Relaxed structures from a DFT study of Ru on Ni's site in NiSi (Pnma)

They can include metastable forms and reference structures, such as a clean host or a free molecule. Learned potentials proposed many of the starting structures, and made any amorphous part.

A periodic cell (Ni47RuSi48), relaxed in PBEsol:
96
Lattice="0 0 -11.022 0 -10.0772 -5.511 -10.1986 0 -5.511" pbc="T T T"
Ni -10.149 -9.234 -21.018
Si -9.289 -9.239 -18.813
Si -9.294 -5.882 -18.816
Ni -7.698 -7.56 -18.257
Ni -5.141 -7.552 -17.571
Si -6.74 -9.225 -17.004
Si -6.744 -5.879 -17.012
Si -8.562 -7.56 -16.056
Si -3.451 -7.552 -16.06
Si -8.564 -4.21 -16.065
Si -8.563 -0.834 -16.065
Ni -10.147 -9.239 -15.507
Ni -5.045 -9.213 -15.511
Ni -10.149 -5.886 -15.506
Ni -5.047 -5.883 -15.506
Ni -10.135 -2.521 -15.507
Ni -7.601 -9.234 -14.808
Ni -2.489 -9.233 -14.815
Ni -7.601 -5.88 -14.808
Ni -2.497 -5.876 -14.812
Ni -7.636 -2.523 -14.821
Si -6.011 -7.554 -14.255
Si -0.906 -7.556 -14.26
Si -6.012 -4.223 -14.219
Si -6.015 -0.821 -14.217
Si -9.293 -9.238 -13.305
Si -4.178 -9.221 -13.325
Si -9.289 -5.88 -13.302
Si -4.181 -5.879 -13.296
Si -9.282 -2.522 -13.294
Si -4.193 -2.521 -13.271
Ni -7.698 -7.559 -12.746
Ni -2.591 -7.556 -12.748
Ni -7.696 -4.213 -12.73
Ni -2.6 -4.195 -12.734
Ni -7.698 -0.831 -12.73
Ni -2.599 -0.848 -12.735
Ni -5.141 -7.568 -12.06
Ni -0.048 -7.56 -12.059
Ni -0.052 -4.207 -12.058
Ni -5.146 -4.222 -12.023
Ni -5.146 -0.821 -12.023
Si -6.745 -9.242 -11.502
Si -1.632 -9.243 -11.51
Si -6.739 -5.895 -11.492
Si -1.637 -5.88 -11.503
Si -6.728 -2.521 -11.508
Si -1.628 -2.521 -11.496
Si -8.562 -7.559 -10.545
Si -3.453 -7.568 -10.549
Si -8.562 -4.2 -10.536
Si -3.457 -4.205 -10.529
Si -8.562 -0.844 -10.537
Si -3.457 -0.838 -10.53
Ni -5.047 -9.241 -9.995
Ni -10.147 -5.881 -9.995
Ni -5.044 -5.907 -9.999
Ni -10.156 -2.521 -9.992
Ni -5.05 -2.521 -9.988
Ni -7.601 -9.239 -9.298
Ni -2.497 -9.243 -9.301
Ni -7.601 -5.886 -9.296
Ni -2.489 -5.888 -9.303
Ni -7.594 -2.522 -9.301
Ni -2.504 -2.521 -9.296
Si -6.004 -4.215 -8.762
Si -0.9 -4.201 -8.755
Si -6.004 -0.828 -8.762
Si -0.9 -0.842 -8.756
Si -6.01 -7.568 -8.744
Si -0.906 -7.565 -8.749
Si -4.181 -9.241 -7.785
Si -4.178 -5.899 -7.813
Si -9.288 -2.522 -7.788
Si -4.195 -2.522 -7.769
Ni -7.704 -4.212 -7.253
Ni -2.587 -4.203 -7.254
Ni -7.705 -0.832 -7.254
Ni -2.587 -0.84 -7.254
Ni -2.591 -7.563 -7.237
Ni -5.142 -4.254 -6.594
Ni -5.143 -0.789 -6.595
Ni -0.047 -7.561 -6.548
Ni -0.04 -4.203 -6.548
Ni -0.04 -0.839 -6.549
Si -1.637 -9.241 -5.993
Si -1.631 -5.877 -5.999
Si -6.763 -2.522 -6.042
Si -1.623 -2.521 -6.01
Si -3.44 -4.209 -5.057
Si -3.438 -0.833 -5.059
Ru -5.054 -2.519 -4.486
Ni -2.459 -2.521 -3.79
Si -0.911 -4.202 -3.234
Si -0.911 -0.84 -3.234
Ni -0.052 -0.836 -1.037
